Relaxed structures: Fm-3m CaS(100) on I4/mcm AgAuF4(100)

4 cells of CaS(100) on 1 of AgAuF4(100), with [001] along [010]; the film is strained by −1.1% and −5.0% in the plane and +1.2% along its normal. The learned potential PET-MAD placed the film on the substrate, for up to three pairs of terminations. DFT then relaxed up to 6 Å on each side of the interface, with the rest of the substrate held and the rest of the film rigid, and the same atoms of each slab alone.

The interface (16 Ag, 16 Au, 28 Ca, 64 F and 28 S atoms), relaxed in r2SCAN+rVV10:
152
Lattice="5.6233 0 0 0 10.8029 0 0 0 56" pbc="T T F"
F 4.431 1.355 7.516
F 1.191 4.026 7.518
F 1.2 6.756 7.515
F 4.446 9.42 7.519
Au 0.156 5.396 8.409
Au 5.474 10.796 8.408
Ag 2.811 2.695 8.489
Ag 2.811 8.097 8.497
F 0.91 1.361 9.316
F 4.703 4.039 9.318
F 4.717 6.763 9.317
F 0.927 9.444 9.321
F 3.752 1.381 10.37
F 1.873 4.013 10.371
F 1.869 6.78 10.371
F 3.756 9.418 10.375
Au 2.776 0 11.338
Ag 5.623 2.698 11.282
Au 2.847 5.399 11.337
Ag 0.002 8.1 11.28
F 1.805 1.383 12.305
F 3.823 4.02 12.306
F 3.82 6.782 12.304
F 1.8 9.424 12.307
F 4.64 1.384 13.206
F 0.983 4.018 13.206
F 0.983 6.785 13.206
F 4.64 9.419 13.206
Au 0 0 14.19
Ag 2.812 2.701 14.19
Au 0 5.401 14.19
Ag 2.812 8.102 14.19
F 0.983 1.384 15.173
F 4.64 4.018 15.173
F 4.64 6.785 15.173
F 0.983 9.419 15.173
F 3.795 1.384 16.018
F 1.828 4.018 16.018
F 1.828 6.785 16.018
F 3.795 9.419 16.018
Au 2.812 0 17.001
Ag 0 2.701 17.001
Au 2.812 5.401 17.001
Ag 0 8.102 17.001
F 1.828 1.384 17.985
F 3.795 4.018 17.985
F 3.795 6.785 17.985
F 1.828 9.419 17.985
F 4.64 1.384 18.83
F 0.983 4.018 18.83
F 0.983 6.785 18.83
F 4.64 9.419 18.83
Au 0 0 19.813
Ag 2.812 2.701 19.813
Au 0 5.401 19.813
Ag 2.812 8.102 19.813
F 0.983 1.384 20.796
F 4.64 4.018 20.796
F 4.64 6.785 20.796
F 0.983 9.419 20.796
F 3.795 1.384 21.641
F 1.828 4.018 21.641
F 1.828 6.785 21.641
F 3.795 9.419 21.641
Au 2.812 0 22.624
Ag 0 2.701 22.624
Au 2.812 5.401 22.624
Ag 0 8.102 22.624
F 1.828 1.384 23.608
F 3.795 4.018 23.608
F 3.795 6.785 23.608
F 1.828 9.419 23.608
F 4.537 1.396 24.51
F 0.907 4.043 24.494
F 1.085 6.798 24.51
F 4.716 9.444 24.494
Au 0 0.083 25.451
Ag 2.728 2.751 25.513
Au 5.622 5.484 25.451
Ag 2.894 8.152 25.513
F 4.489 4.157 26.339
F 1.133 9.558 26.339
F 0.808 1.572 26.421
F 4.814 6.973 26.421
F 3.396 1.341 27.357
F 2.224 6.741 27.357
F 1.181 4.282 27.582
F 4.441 9.684 27.583
Au 2.803 5.103 28.253
Au 2.818 10.505 28.253
Ag 5.535 2.512 28.548
Ag 0.086 7.914 28.548
F 1.063 0.404 28.882
F 4.558 5.805 28.882
F 3.24 3.355 29.03
F 2.381 8.757 29.029
Ca 0.138 0.147 31.108
S 0.032 2.849 31.06
Ca 5.483 5.549 31.108
S 5.589 8.25 31.06
Ca 2.824 2.865 31.229
Ca 2.797 8.267 31.228
S 2.96 0.177 31.312
S 2.661 5.579 31.312
S 0.045 0.149 34.03
S 5.576 5.551 34.03
Ca 2.852 0.158 34.077
Ca 0.005 2.85 34.054
S 2.817 2.86 34.074
Ca 2.768 5.559 34.077
S 2.804 8.261 34.074
Ca 5.616 8.252 34.054
S 2.81 0.154 36.923
Ca 5.622 0.154 36.923
Ca 2.81 2.855 36.923
S 5.622 2.855 36.923
S 2.81 5.556 36.923
Ca 5.622 5.556 36.923
Ca 2.81 8.256 36.923
S 5.622 8.256 36.923
Ca 2.81 0.154 39.799
S 5.622 0.154 39.799
S 2.81 2.855 39.799
Ca 5.622 2.855 39.799
Ca 2.81 5.556 39.799
S 5.622 5.556 39.799
S 2.81 8.256 39.799
Ca 5.622 8.256 39.799
S 2.81 0.154 42.674
Ca 5.622 0.154 42.674
Ca 2.81 2.855 42.674
S 5.622 2.855 42.674
S 2.81 5.556 42.674
Ca 5.622 5.556 42.674
Ca 2.81 8.256 42.674
S 5.622 8.256 42.674
S 0.002 0.157 45.524
S 2.814 2.857 45.524
S 0.002 5.558 45.524
S 2.814 8.259 45.524
Ca 2.817 0.155 45.557
Ca 0.006 2.856 45.557
Ca 2.817 5.557 45.557
Ca 0.006 8.257 45.557
Ca 0.004 0.154 48.35
S 2.815 0.156 48.438
S 0.004 2.856 48.438
Ca 2.815 2.855 48.35
Ca 0.004 5.556 48.35
S 2.815 5.557 48.438
S 0.004 8.258 48.438
Ca 2.815 8.257 48.35

The strained slab of Fm-3m CaS(100) alone (28 Ca and 28 S atoms), relaxed in r2SCAN+rVV10:
56
Lattice="5.6233 0 0 0 10.8029 0 0 0 30.72" pbc="T T F"
S 2.81 0.147 6.72
S 5.621 2.847 6.72
S 2.81 5.548 6.72
S 5.621 8.249 6.72
Ca 5.622 0.147 6.817
Ca 2.81 2.847 6.817
Ca 5.621 5.548 6.817
Ca 2.81 8.249 6.817
Ca 2.809 0.147 9.603
S 5.62 0.147 9.626
S 2.809 2.848 9.626
Ca 5.62 2.848 9.604
Ca 2.808 5.548 9.603
S 5.62 5.548 9.626
S 2.809 8.249 9.626
Ca 5.62 8.249 9.604
S 2.807 0.147 12.482
Ca 5.619 0.147 12.482
Ca 2.807 2.848 12.482
S 5.619 2.848 12.482
S 2.807 5.549 12.482
Ca 5.619 5.549 12.482
Ca 2.807 8.249 12.482
S 5.619 8.249 12.482
Ca 2.807 0.147 15.358
S 5.619 0.147 15.358
S 2.807 2.848 15.358
Ca 5.619 2.848 15.358
Ca 2.807 5.549 15.358
S 5.619 5.549 15.358
S 2.807 8.249 15.358
Ca 5.619 8.249 15.358
S 2.807 0.147 18.233
Ca 5.619 0.147 18.233
Ca 2.807 2.848 18.233
S 5.619 2.848 18.233
S 2.807 5.549 18.233
Ca 5.619 5.549 18.233
Ca 2.807 8.249 18.233
S 5.619 8.249 18.233
Ca 2.814 0.148 21.116
S 5.622 0.149 21.083
Ca 0.003 2.849 21.116
S 2.811 2.85 21.083
Ca 2.814 5.55 21.116
S 5.622 5.551 21.083
Ca 0.003 8.25 21.116
S 2.811 8.252 21.083
Ca 0 0.147 23.909
Ca 2.812 2.848 23.909
Ca 0 5.549 23.909
Ca 2.812 8.249 23.909
S 2.812 0.149 23.997
S 0 2.849 23.997
S 2.812 5.55 23.997
S 0 8.251 23.997
